Relaxed structures from a DFT study of the aqueous equilibrium [Zr(C3H2O4)(OH)2(H2O)4] ⇌ [Zr(C3H2O4)(OH)3(H2O)]⁻ + 2 H2O + H⁺; ligand, in any protonation state: malonate

They can include metastable forms and fragments. Learned potentials proposed many of the starting structures.

A dissolved species (3 C, 8 H, 8 O and 1 Zr atoms, singlet), relaxed in B3LYP-D4 in a continuum of water:
20
pbc="F F F"
Zr -0.321 -0.932 -0.654
O 1.253 0.299 -1.289
C 1.694 1.491 -1.011
O 2.537 2.061 -1.706
C 1.162 2.154 0.252
C -0.341 2.053 0.491
O -0.961 3.024 0.934
O -0.906 0.914 0.242
H 1.643 1.634 1.101
H 1.473 3.204 0.28
O -1.467 -0.935 -2.26
O 0.532 -1.103 1.491
O 0.711 -2.601 -0.918
O -2.084 -1.842 0.454
H 0.767 -1.963 1.873
H -2.14 -1.771 1.422
H -2.254 -0.43 -2.507
H 1.498 -2.997 -0.52
H -2.983 -1.706 0.11
H 0.187 -0.556 2.215

A dissolved species (3 C, 10 H, 9 O and 1 Zr atoms, singlet), relaxed in B3LYP-D4 in a continuum of water:
23
pbc="F F F"
Zr 0.286 0.173 -0.644
O -1.765 0.771 -0.4
C -2.594 0.916 0.582
O -3.761 1.29 0.417
C -2.079 0.639 1.987
C -1.182 -0.582 2.121
O -0.265 -0.738 1.222
O -1.32 -1.356 3.074
H -1.461 1.512 2.267
H -2.916 0.575 2.69
O 2.182 0.198 -2.047
O 0.409 -2.094 -1.081
O -0.354 0.232 -2.578
O 2.25 -0.436 0.515
O 0.812 2.029 -0.162
H 2.04 -0.628 1.445
H 2.877 -0.468 -1.919
H -1.306 0.345 -2.708
H 1.699 2.366 0.028
H 0.812 -2.679 -0.419
H 1.904 0.125 -2.976
H 2.987 0.195 0.529
H 0.747 -2.382 -1.945

A dissolved species (3 C, 8 H, 8 O and 1 Zr atoms, singlet), relaxed in B3LYP-D4 in a continuum of water:
20
pbc="F F F"
Zr 0.134 -0.319 -1.072
O 0.398 1.688 -0.533
C 0.632 2.351 0.562
O 0.978 3.533 0.557
C 0.415 1.616 1.878
C 0.973 0.199 1.966
O 1.504 -0.189 3.01
O 0.834 -0.561 0.926
H -0.679 1.522 2.003
H 0.799 2.219 2.708
O -1.149 0.088 -2.518
O -1.836 -0.543 0.133
O 1.815 -0.655 -2.051
O -0.146 -2.578 -1.098
H -2.042 0.444 -2.61
H -2.67 -0.789 -0.298
H -1.842 -0.95 1.014
H 2.01 -0.926 -2.959
H 0.643 -3.145 -1.129
H -0.772 -3.003 -0.488

A dissolved species (3 C, 8 H, 8 O and 1 Zr atoms, singlet), relaxed in B3LYP-D4 in a continuum of water:
20
pbc="F F F"
Zr -0.665 0.479 -0.66
O 0.842 0.473 0.853
C 1.207 -0.318 1.811
O 2.281 -0.196 2.407
C 0.222 -1.402 2.236
C -0.52 -2.14 1.131
O -0.965 -1.436 0.131
O -0.716 -3.353 1.219
H -0.553 -0.888 2.833
H 0.723 -2.125 2.889
O -2.052 1.494 0.299
O -1.535 0.078 -2.386
O 0.2 2.489 -1.288
O 1.224 -0.225 -1.811
H -2.849 1.982 0.048
H -1.441 -0.479 -3.169
H 0.07 3.258 -0.709
H 1.115 2.535 -1.612
H 1.298 -0.142 -2.775
H 2.113 -0.086 -1.446

A dissolved species (3 C, 12 H, 10 O and 1 Zr atoms, singlet), relaxed in B3LYP-D4 in a continuum of water:
26
pbc="F F F"
Zr 0.112 0.51 -0.167
O -1.852 -0.316 -0.685
C -2.434 -1.44 -0.463
O -3.62 -1.656 -0.76
C -1.621 -2.536 0.217
C -0.19 -2.669 -0.274
O 0.491 -1.575 -0.41
O 0.294 -3.782 -0.505
H -1.563 -2.259 1.285
H -2.14 -3.497 0.14
O 1.84 -0.173 1.419
O -0.033 1.205 -2.088
O 2.262 0.461 -1.197
O -0.746 0.58 1.702
O -1.44 2.355 -0.078
O 1.284 2.446 0.405
H -0.149 0.249 2.387
H 2.135 0.554 -2.156
H 1.137 2.802 1.296
H -1.112 3.191 -0.446
H 2.223 -1.031 1.173
H -0.872 1.56 -2.412
H 2.595 0.423 1.55
H -1.641 2.534 0.855
H 2.246 2.405 0.281
H 2.792 -0.342 -1.069

A dissolved species (3 C, 10 H, 9 O and 1 Zr atoms, singlet), relaxed in B3LYP-D4 in a continuum of water:
23
pbc="F F F"
Zr 0.812 1.79 -0.174
O -1.852 -1.534 -0.856
C -2.138 -1.955 0.254
O -3.246 -2.648 0.488
C -1.305 -1.776 1.502
C -0.013 -1.037 1.206
O -0.122 0.228 1.026
O 1.057 -1.666 1.115
H -1.911 -1.212 2.229
H -1.104 -2.77 1.927
O -0.833 2.901 -0.377
O 1.583 2.708 1.418
O 2.481 0.184 -0.116
O -0.081 0.363 -1.795
O 1.93 2.514 -1.672
H -1.552 2.885 -1.023
H 2.877 -0.101 -0.954
H 2.73 2.144 -2.068
H 2.474 2.753 1.789
H 0.521 -0.037 -2.441
H -3.76 -2.746 -0.338
H -0.676 -0.357 -1.478
H 2.127 -0.632 0.34

A dissolved species (3 C, 12 H, 10 O and 1 Zr atoms, singlet), relaxed in B3LYP-D4 in a continuum of water:
26
pbc="F F F"
Zr -0.054 -1.115 0.857
O 0.88 0.634 0.07
C 0.504 1.807 -0.331
O -0.257 2.528 0.338
C 1.016 2.236 -1.683
C 0.44 1.435 -2.872
O 0.809 1.789 -4.01
O -0.364 0.47 -2.647
H 0.807 3.301 -1.853
H 2.109 2.096 -1.71
O -1.098 0.634 2.055
O 1.305 -2.599 0.947
O 1.061 -0.609 2.783
O -1.748 -0.276 -0.521
O 0.282 -1.814 -1.308
O -1.558 -2.187 1.581
H 1.566 -1.262 3.294
H -2.469 -1.901 1.743
H -2.411 -0.931 -0.79
H 0.203 -1.071 -1.958
H -2.064 0.55 2.089
H 1.592 -3.014 1.773
H -0.905 1.473 1.553
H 1.142 -2.241 -1.452
H -1.37 0.111 -1.362
H 0.584 -0.045 3.415

A dissolved species with 12 outer waters (3 C, 34 H, 21 O and 1 Zr atoms, singlet), relaxed in B3LYP-D4 in a continuum of water:
59
pbc="F F F"
Zr -1.303 0.035 -0.03
O -2.976 1.391 0.126
C -3.51 2.085 1.078
O -4.541 2.749 0.919
C -2.799 2.104 2.422
C -2.212 0.789 2.902
O -1.894 -0.095 2.017
O -2.015 0.609 4.113
H -1.941 2.792 2.311
H -3.451 2.525 3.197
O 0.379 -0.838 -1.482
O -1.632 -2.209 0.165
O -2.331 -0.266 -1.805
O 0.596 -0.562 1.174
O -0.216 1.716 -0.305
H 0.51 -0.493 2.167
H 0.39 -1.809 -1.467
H -3.192 0.178 -1.831
H 0.719 1.748 -0.016
H -0.926 -2.738 0.611
H 0.159 -0.595 -2.422
H 1.34 0.054 0.95
H -1.807 -2.65 -0.711
O 0.283 2.448 -2.986
H 1.267 2.412 -3.023
H 0.064 2.228 -2.052
O -2.259 -2.918 -2.358
H -2.411 -1.94 -2.325
H -1.509 -3.008 -2.987
O 2.864 1.108 3.385
H 2.093 0.545 3.629
H 3.641 0.621 3.699
O 0.603 -0.456 3.867
H -0.295 -0.16 4.128
H 0.648 -1.424 4.069
O 2.409 1.402 0.698
H 2.754 1.322 1.62
H 3.007 0.921 0.092
O 3.056 2.209 -3.038
H 3.373 2.032 -3.936
H 3.152 1.353 -2.557
O 0.701 -3.184 4.127
H 0.714 -3.358 3.157
H 1.541 -3.536 4.459
O 0.583 -3.285 1.356
H 1.144 -3.861 0.815
H 0.896 -2.366 1.196
O 3.116 -0.086 -1.518
H 3.673 -0.845 -1.745
H 2.193 -0.424 -1.498
O -0.595 0.005 -3.857
H -1.396 -0.033 -3.276
H -0.245 0.92 -3.707
O -0.195 -2.759 -4.292
H 0.694 -3.009 -3.999
H -0.199 -1.779 -4.266
O -1.123 4.289 -0.027
H -0.818 3.354 -0.13
H -0.77 4.744 -0.805

A dissolved species with 12 outer waters (3 C, 34 H, 21 O and 1 Zr atoms, singlet), relaxed in B3LYP-D4 in a continuum of water:
59
pbc="F F F"
Zr 0.251 0.85 0.712
O -1.89 1.082 1.076
C -2.666 0.898 2.085
O -3.904 0.855 1.978
C -2.029 0.747 3.457
C -0.882 -0.246 3.49
O -0.184 -0.387 2.429
O -0.622 -0.879 4.533
H -1.593 1.726 3.726
H -2.781 0.492 4.213
O 2.104 1.526 -0.557
O 0.499 -1.213 -0.111
O -0.467 1.342 -1.148
O 2.289 0.207 1.706
O 0.53 2.578 1.67
H 2.187 -0.414 2.465
H 2.797 0.831 -0.696
H -1.407 1.16 -1.387
H 1.36 2.941 2.009
H 0.827 -1.931 0.502
H 1.878 1.868 -1.436
H 2.914 -0.225 1.084
H 0.982 -1.349 -0.973
O 0.063 3.825 -2.086
H -0.155 2.941 -1.685
H 0.581 4.286 -1.409
O 1.876 -1.623 -2.378
H 1.539 -0.833 -2.874
H 1.349 -2.379 -2.732
O 1.401 2.996 -4.332
H 2.352 3.152 -4.235
H 0.99 3.388 -3.52
O -2.184 -0.671 6.804
H -1.745 -1.236 7.457
H -1.627 -0.745 5.994
O 1.982 -1.652 3.775
H 1.108 -1.464 4.191
H 2.591 -1.881 4.493
O -4.831 -0.088 -0.425
H -5.69 0.321 -0.606
H -4.528 0.314 0.428
O -1.524 -1.177 -3.88
H -1.893 -1.169 -4.777
H -0.77 -0.535 -3.899
O 0.586 0.489 -3.464
H 0.931 1.301 -3.903
H 0.22 0.815 -2.595
O -2.919 0.729 -2.242
H -2.595 -0.029 -2.77
H -3.609 0.376 -1.632
O 0.003 -3.426 -3.285
H -0.607 -2.698 -3.555
H 0.18 -3.921 -4.099
O 1.376 -3.145 1.521
H 1.662 -2.701 2.354
H 2.177 -3.561 1.167
O 3.695 -0.646 -0.561
H 3.199 -1.162 -1.238
H 4.625 -0.653 -0.83

A dissolved species with 12 outer waters (3 C, 32 H, 20 O and 1 Zr atoms, singlet), relaxed in B3LYP-D4 in a continuum of water:
56
pbc="F F F"
Zr 0.727 -0.478 -1.492
O 2.702 0.097 -1.947
C 3.557 0.972 -1.514
O 4.639 1.173 -2.069
C 3.206 1.734 -0.24
C 1.77 2.209 -0.091
O 1.548 3.298 0.483
O 0.828 1.462 -0.519
H 3.376 1.031 0.596
H 3.895 2.575 -0.109
O -0.254 0.194 -3.045
O 1.543 -1.116 0.581
O 0.895 -2.399 -2.033
O -1.149 -0.752 -0.333
H 1.053 -1.919 0.88
H -1.349 -0.122 0.429
H -1.145 0.604 -3.17
H 1.297 -3.15 -1.543
H -1.984 -0.921 -0.855
H 1.445 -0.473 1.349
O 1.021 0.357 2.692
H 1.464 1.217 2.877
H 0.093 0.582 2.448
O -1.512 0.86 1.698
H -2.337 0.74 2.225
H -1.465 1.815 1.448
O -1.499 -3.145 -3.134
H -1.66 -4.072 -2.902
H -0.615 -2.928 -2.739
O 1.91 -4.411 -0.362
H 1.191 -4.142 0.242
H 2.68 -3.865 -0.086
O -1.145 3.448 0.883
H -0.162 3.468 0.734
H -1.344 4.186 1.479
O 2.288 2.806 3.148
H 2.084 3.18 2.266
H 1.805 3.364 3.777
O -3.162 -1.372 -1.946
H -2.639 -2.08 -2.413
H -3.949 -1.807 -1.586
O -0.256 -3.138 1.053
H -0.616 -3.223 1.949
H -0.82 -2.476 0.603
O -2.809 1.141 -3.142
H -2.824 1.833 -2.44
H -3.103 0.313 -2.706
O 3.92 -2.528 0.234
H 4.387 -2.62 1.078
H 3.196 -1.888 0.411
O -2.811 3.222 -1.316
H -3.691 3.409 -0.958
H -2.201 3.303 -0.544
O -3.812 0.484 3.16
H -3.688 -0.142 3.891
H -4.519 0.091 2.623

A dissolved species with 12 outer waters (3 C, 32 H, 20 O and 1 Zr atoms, singlet), relaxed in B3LYP-D4 in a continuum of water:
56
pbc="F F F"
Zr 0.498 -0.019 -0.275
O 2.357 0.861 -0.789
C 2.853 2.054 -0.791
O 3.844 2.353 -1.472
C 2.212 3.086 0.122
C 0.691 3.18 0.117
O 0.162 4.252 0.454
O 0.012 2.133 -0.198
H 2.487 2.802 1.154
H 2.636 4.078 -0.068
O -0.26 -0.147 -2.111
O 0.805 0.42 1.878
O 1.322 -1.82 -0.035
O -1.525 -0.518 0.464
H 1.271 -0.205 2.503
H -1.627 -0.896 1.387
H -1.151 0.137 -2.426
H 1.772 -2.392 -0.702
H -2.144 -1.023 -0.137
H 0.095 0.897 2.403
O -3.138 -1.822 -1.199
H -3.972 -2.16 -0.841
H -2.663 -2.606 -1.589
O 2.433 -3.318 -2.052
H 2.34 -4.274 -1.928
H 1.702 -3.065 -2.667
O -2.877 0.503 -2.73
H -3.124 -0.336 -2.284
H -2.942 1.169 -2.011
O 4.949 4.889 -1.509
H 4.551 3.986 -1.493
H 5.661 4.831 -2.162
O 0.527 -3.126 2.174
H 0.615 -4.087 2.1
H 0.817 -2.74 1.3
O 2.016 -1.295 3.525
H 1.72 -1.169 4.439
H 1.535 -2.094 3.202
O -1.65 -1.611 2.867
H -0.931 -2.271 2.707
H -2.453 -2.134 3.008
O -2.152 3.72 1.915
H -1.35 4.005 1.418
H -2.662 3.244 1.228
O -1.743 -3.846 -2.307
H -1 -3.38 -2.766
H -1.317 -4.397 -1.633
O -2.772 2.078 -0.36
H -2.829 1.24 0.13
H -1.798 2.221 -0.396
O -1.121 1.562 3.272
H -1.791 0.86 3.253
H -1.528 2.335 2.802
O 0.273 -2.397 -3.457
H 0.098 -1.518 -3.016
H 0.268 -2.23 -4.411

A dissolved species with 12 outer waters (3 C, 36 H, 22 O and 1 Zr atoms, singlet), relaxed in B3LYP-D4 in a continuum of water:
62
pbc="F F F"
Zr -0.164 0.304 0.192
O -0.099 2.172 1.3
C 0.754 3.106 1.509
O 0.538 4.049 2.294
C 2.088 3.038 0.788
C 2.007 2.587 -0.661
O 1.258 1.597 -0.955
O 2.696 3.195 -1.51
H 2.607 3.999 0.862
H 2.69 2.28 1.32
O 1.868 -0.2 0.965
O -0.256 -0.186 2.542
O -1.297 0.842 -1.441
O -2.358 0.792 0.928
O -0.917 -1.671 0.399
O 0.813 -1.007 -1.503
H 2.009 -0.769 1.769
H 2.64 -0.382 0.362
H -0.463 -1.115 2.723
H -0.919 0.342 3.053
H -0.787 0.954 -2.256
H -2.433 1.036 1.881
H -2.967 0.028 0.807
H -0.887 -2.181 -0.423
H 1.539 -0.641 -2.07
H 0.163 -1.432 -2.127
O 2.387 -1.899 2.985
H 2.077 -1.584 3.847
H 1.709 -2.556 2.689
O 2.877 2.198 -3.989
H 2.749 2.608 -3.089
H 2.057 2.382 -4.472
O 0.567 -3.465 1.743
H 0.024 -4.194 2.075
H -0.055 -2.824 1.298
O -5.126 0.03 -3.897
H -4.454 -0.278 -3.241
H -5.706 0.621 -3.395
O -2.229 1.335 3.593
H -2.052 2.299 3.777
H -2.873 1.033 4.25
O 3.957 -0.983 -0.533
H 3.599 -1.896 -0.489
H 3.736 -0.693 -1.446
O 2.936 -0.316 -3.036
H 3.105 -0.952 -3.747
H 2.926 0.583 -3.462
O -3.195 -0.892 -2.175
H -2.544 -0.189 -1.886
H -3.527 -1.265 -1.333
O -0.983 -2.241 -3.077
H -1.017 -3.188 -2.873
H -1.855 -1.877 -2.781
O -1.608 3.918 3.931
H -2.295 4.503 3.575
H -0.847 3.991 3.294
O -3.567 -1.644 0.513
H -2.589 -1.826 0.595
H -4.012 -2.165 1.197
O 2.239 -3.268 -0.557
H 1.786 -3.502 0.28
H 1.685 -2.538 -0.91

A dissolved species with 12 outer waters (3 C, 36 H, 22 O and 1 Zr atoms, singlet), relaxed in B3LYP-D4 in a continuum of water:
62
pbc="F F F"
Zr 0.34 0.023 0.305
O 0.12 1.787 1.489
C 0.48 3.019 1.504
O -0.237 3.908 1.996
C 1.839 3.347 0.923
C 2.104 2.724 -0.444
O 1.643 1.566 -0.696
O 2.79 3.377 -1.263
H 1.995 4.43 0.883
H 2.591 2.917 1.609
O 2.357 -0.222 1.351
O 0.113 -0.598 2.648
O -0.668 0.401 -1.463
O -1.931 0.245 0.83
O -0.22 -1.995 0.429
O 1.768 -1.004 -1.199
H 2.173 -0.316 2.301
H 2.965 -0.983 1.115
H -0.056 -1.55 2.714
H -0.6 -0.159 3.188
H -0.108 0.453 -2.263
H -2.133 0.997 1.429
H -2.34 -0.563 1.222
H -0.403 -2.44 -0.42
H 1.71 -0.602 -2.102
H 1.727 -1.986 -1.337
O -1.843 2.839 -1.392
H -1.426 1.935 -1.421
H -1.947 3.099 -2.318
O -1.773 0.587 4.17
H -2.223 1.246 3.594
H -2.465 -0.041 4.427
O 1.666 -3.688 -1.679
H 1.711 -3.99 -0.749
H 0.705 -3.695 -1.883
O -2.667 2.519 2.423
H -3.263 2.746 1.668
H -1.859 3.068 2.296
O 2.974 2.343 -3.751
H 2.943 2.707 -2.824
H 3.893 2.066 -3.883
O -2.565 -2.272 1.682
H -3.183 -2.737 1.098
H -1.68 -2.327 1.225
O 3.877 -2.356 0.942
H 3.125 -2.994 1.036
H 4.181 -2.457 0.027
O -4.084 3.072 0.134
H -3.311 2.949 -0.476
H -4.703 2.362 -0.096
O -2.633 -1.233 -2.211
H -3.303 -1.233 -1.511
H -1.935 -0.589 -1.897
O -1.095 -3.46 -1.987
H -1.711 -2.69 -2.108
H -1.643 -4.179 -1.637
O 1.283 0.243 -3.552
H 1.917 0.997 -3.693
H 1.242 -0.242 -4.388
O 1.597 -3.817 1.137
H 1.305 -4.417 1.838
H 0.877 -3.135 1.011

A dissolved species (3 C, 7 H, 8 O and 1 Zr atoms, charge -1, singlet), relaxed in B3LYP-D4 in a continuum of water:
19
pbc="F F F"
Zr 0.188 -1.283 0.447
O -1.281 -0.415 -0.886
C -1.73 0.762 -1.162
O -2.728 0.952 -1.87
C -0.957 1.957 -0.615
C -0.495 1.855 0.835
O 0.021 0.739 1.222
O -0.598 2.842 1.577
H -0.041 2.04 -1.228
H -1.539 2.874 -0.757
O 1.762 -1.511 1.688
O 0.559 -2.773 -0.857
O -1.223 -2.165 1.576
O 1.686 -0.115 -1.013
H 2.214 -0.843 2.22
H 0.857 -2.736 -1.775
H -1.153 -2.383 2.515
H 2.522 -0.572 -1.198
H 1.936 0.775 -0.718

A dissolved species (3 C, 9 H, 9 O and 1 Zr atoms, charge -1, singlet), relaxed in B3LYP-D4 in a continuum of water:
22
pbc="F F F"
Zr -0.765 -0.008 0.352
O 1.282 0.776 0.525
C 2.449 0.444 0.095
O 3.455 1.15 0.263
C 2.585 -0.899 -0.614
C 1.508 -1.218 -1.646
O 0.287 -0.965 -1.331
O 1.835 -1.733 -2.727
H 3.578 -0.987 -1.067
H 2.498 -1.673 0.17
O -2.807 -0.619 1.903
O -0.207 -1.606 1.468
O -2.421 -0.352 -0.786
O -1.201 1.566 1.575
O -0.567 1.798 -1.336
H -3.553 -0.669 1.283
H -2.95 0.207 2.394
H -0.809 -1.977 2.129
H -2.382 -0.357 -1.754
H -0.647 2.359 1.604
H -1.346 2.376 -1.371
H 0.177 2.386 -1.129

A dissolved species (3 C, 5 H, 7 O and 1 Zr atoms, charge -1, singlet), relaxed in B3LYP-D4 in a continuum of water:
16
pbc="F F F"
Zr -0.596 -1.227 0.405
O -0.851 0.332 -1.039
C -0.306 1.477 -1.305
O -0.823 2.296 -2.072
C 1.046 1.782 -0.672
C 1.189 1.432 0.804
O 0.689 0.305 1.191
O 1.794 2.196 1.564
H 1.306 2.833 -0.835
H 1.787 1.161 -1.209
O -1.666 -1.304 2.097
O 0.963 -2.487 0.431
O -1.849 -2.291 -0.729
H -1.349 -0.914 2.924
H 0.913 -3.376 0.05
H -2.248 -2.216 -1.605

A dissolved species (3 C, 7 H, 8 O and 1 Zr atoms, charge -1, singlet), relaxed in B3LYP-D4 in a continuum of water:
19
pbc="F F F"
Zr 0.04 1.349 -0.207
O -0.778 0.164 1.409
C -1.13 -1.062 1.599
O -1.763 -1.434 2.596
C -0.703 -2.085 0.552
C -0.886 -1.673 -0.905
O -0.536 -0.477 -1.238
O -1.33 -2.494 -1.72
H 0.381 -2.243 0.696
H -1.208 -3.04 0.735
O -1.669 2.387 -0.406
O 0.936 1.888 -1.933
O 1.028 2.555 1.071
O 1.951 -0.036 0.208
H 1.014 1.376 -2.749
H 1.753 2.344 1.674
H -1.94 2.894 -1.184
H 2.811 0.41 0.158
H 2.029 -0.822 -0.356

A dissolved species (3 C, 9 H, 9 O and 1 Zr atoms, charge -1, singlet), relaxed in B3LYP-D4 in a continuum of water:
22
pbc="F F F"
Zr 1.061 0.431 -1.372
O 0.632 -0.782 0.368
C 0.14 -0.63 1.549
O 0.331 0.394 2.237
C -0.741 -1.744 2.056
C -2.183 -1.67 1.505
O -2.465 -0.799 0.626
O -2.999 -2.495 1.974
H -0.327 -2.717 1.751
H -0.794 -1.72 3.153
O -1.162 0.82 -0.941
O 0.965 2.083 -2.517
O 1.304 1.962 0.362
O 3.023 0.061 -1.309
O 0.597 -0.947 -2.743
H 3.749 0.357 -0.744
H 0.709 2.979 -2.259
H -0.236 -1.168 -3.181
H 0.839 2.809 0.278
H -1.757 1.065 -1.664
H -1.657 0.186 -0.33
H 0.971 1.525 1.201

A dissolved species (3 C, 5 H, 7 O and 1 Zr atoms, charge -1, singlet), relaxed in B3LYP-D4 in a continuum of water:
16
pbc="F F F"
Zr 0.953 0.884 -0.408
O -0.205 0.562 1.371
C -1.11 -0.263 1.785
O -1.526 -0.276 2.948
C -1.693 -1.222 0.754
C -0.683 -1.872 -0.183
O 0.214 -1.107 -0.719
O -0.76 -3.08 -0.431
H -2.292 -1.991 1.253
H -2.368 -0.62 0.118
O 1.636 0.748 -2.274
O 2.655 1.088 0.617
O 0.001 2.644 -0.607
H 1.537 0.156 -3.031
H 3.528 1.155 0.203
H 0.111 3.195 -1.395

A dissolved species (3 C, 7 H, 8 O and 1 Zr atoms, charge -1, singlet), relaxed in B3LYP-D4 in a continuum of water:
19
pbc="F F F"
Zr -0.574 -1.618 0.602
O -0.611 -0.098 -1.278
C 0.591 0.214 -1.036
O 1.228 -0.483 -0.168
C 1.221 1.437 -1.624
C 0.995 2.673 -0.717
O 1.442 3.762 -1.14
O 0.385 2.518 0.385
H 0.789 1.654 -2.611
H 2.305 1.294 -1.735
O -0.076 -2.346 2.394
O -0.684 0.467 1.61
O -0.054 -3.173 -0.525
O -2.557 -1.715 0.516
H -0.146 -1.914 3.258
H -1.568 0.736 1.904
H -0.279 1.264 1.138
H 0.776 -3.446 -0.939
H -3.185 -1.224 -0.033

A dissolved species (3 C, 9 H, 9 O and 1 Zr atoms, charge -1, singlet), relaxed in B3LYP-D4 in a continuum of water:
22
pbc="F F F"
Zr -0.439 -0.566 -1.65
O 0.158 -0.918 0.407
C -0.059 -0.392 1.562
O -1.159 0.102 1.889
C 1.113 -0.333 2.51
C 2.011 0.899 2.26
O 2.92 1.106 3.095
O 1.79 1.626 1.243
H 0.764 -0.293 3.55
H 1.744 -1.227 2.389
O -2.223 0.418 -0.495
O 1.252 -1.383 -2.352
O 0.53 1.403 -1.019
O -1.012 0.47 -3.265
O -1.624 -2.177 -1.823
H -3.095 0.023 -0.648
H -2.023 0.318 0.482
H 1.881 -1.932 -1.865
H 0.976 1.478 -0.114
H 0.11 2.253 -1.215
H -1.08 1.422 -3.42
H -2.535 -2.295 -1.521

A dissolved species with 12 outer waters (3 C, 31 H, 20 O and 1 Zr atoms, charge -1, singlet), relaxed in B3LYP-D4 in a continuum of water:
55
pbc="F F F"
Zr -0.788 0.096 0.198
O -1.537 -0.925 1.948
C -1.673 -2.139 2.346
O -2.255 -2.437 3.403
C -1.053 -3.249 1.509
C -1.148 -3.109 -0.002
O -0.996 -1.947 -0.52
O -1.336 -4.131 -0.69
H 0.026 -3.241 1.748
H -1.453 -4.22 1.822
O -2.574 0.791 -0.298
O 0.201 0.446 -1.578
O -0.169 1.749 1.214
O 1.267 -0.762 0.958
H 0.423 -0.312 -2.164
H 0.752 1.876 1.5
H -2.832 1.523 -0.908
H 1.902 -0.022 1.133
H 1.718 -1.36 0.29
O -0.656 2.404 -3.22
H -0.015 3.126 -3.13
H -0.323 1.689 -2.611
O -2.789 4.976 -0.208
H -2.415 4.533 0.598
H -2.105 5.6 -0.493
O -1.005 -3.653 -3.346
H -0.693 -4.481 -3.74
H -1.155 -3.862 -2.385
O 1.393 -1.74 3.596
H 2.336 -1.916 3.723
H 1.322 -1.451 2.66
O -1.872 3.652 1.979
H -1.423 4.204 2.635
H -1.206 2.954 1.721
O 2.719 1.505 1.339
H 2.813 1.7 0.374
H 3.614 1.522 1.71
O 2.504 -2.238 -0.875
H 3.274 -1.647 -1.05
H 1.949 -2.145 -1.684
O -3.025 -0.284 4.951
H -2.758 -1.056 4.395
H -3.417 -0.677 5.744
O 2.582 1.645 -1.368
H 1.674 1.235 -1.47
H 2.594 2.432 -1.931
O 4.462 -0.358 -1.436
H 5.065 -0.185 -0.697
H 3.845 0.413 -1.448
O -3.1 2.892 -2.012
H -2.984 3.663 -1.408
H -2.237 2.801 -2.48
O 0.931 -1.766 -3.115
H 0.239 -2.462 -3.267
H 1.389 -1.652 -3.96

A dissolved species with 12 outer waters (3 C, 31 H, 20 O and 1 Zr atoms, charge -1, singlet), relaxed in B3LYP-D4 in a continuum of water:
55
pbc="F F F"
Zr 0.045 0.426 -0.387
O -0.302 -0.445 1.562
C -0.643 -1.619 1.993
O -1.24 -1.781 3.065
C -0.256 -2.814 1.141
C -0.677 -2.728 -0.32
O -0.552 -1.594 -0.913
O -1.094 -3.74 -0.903
H 0.848 -2.864 1.139
H -0.642 -3.736 1.589
O -1.806 1.225 -0.584
O 0.572 0.759 -2.339
O 0.869 2.126 0.449
O 2.117 -0.441 -0.146
H 1.499 0.824 -2.614
H 1.817 2.126 0.649
H -1.957 1.83 -1.336
H 2.642 -0.129 0.643
H 2.729 -0.509 -0.932
O -3.758 -0.631 0.251
H -3.719 -0.47 1.218
H -3.108 0.008 -0.113
O -1.134 2.917 -2.928
H -0.772 3.539 -2.256
H -0.507 2.161 -2.882
O -2.624 2.411 1.807
H -1.798 2.788 2.182
H -2.345 2.031 0.941
O -3.417 0.065 3.012
H -2.618 -0.48 3.161
H -3.081 0.931 2.673
O 1.112 0.905 3.608
H 0.8 1.829 3.508
H 0.539 0.418 2.979
O -1.447 -6.167 0.362
H -1.32 -5.297 -0.085
H -1.834 -6.738 -0.319
O 2.251 -2.445 -3.825
H 1.318 -2.108 -3.868
H 2.536 -2.522 -4.748
O 3.344 0.431 2.077
H 2.589 0.676 2.672
H 3.843 1.251 1.945
O -0.285 -1.414 -3.756
H -0.62 -1.847 -2.949
H -0.005 -0.539 -3.386
O 0.001 4.393 -0.829
H 0.375 3.602 -0.365
H 0.771 4.919 -1.09
O 3.674 -0.713 -2.286
H 3.176 -1.315 -2.9
H 3.798 0.111 -2.781
O -0.101 3.259 2.678
H 0.268 2.924 1.816
H 0.13 4.199 2.718
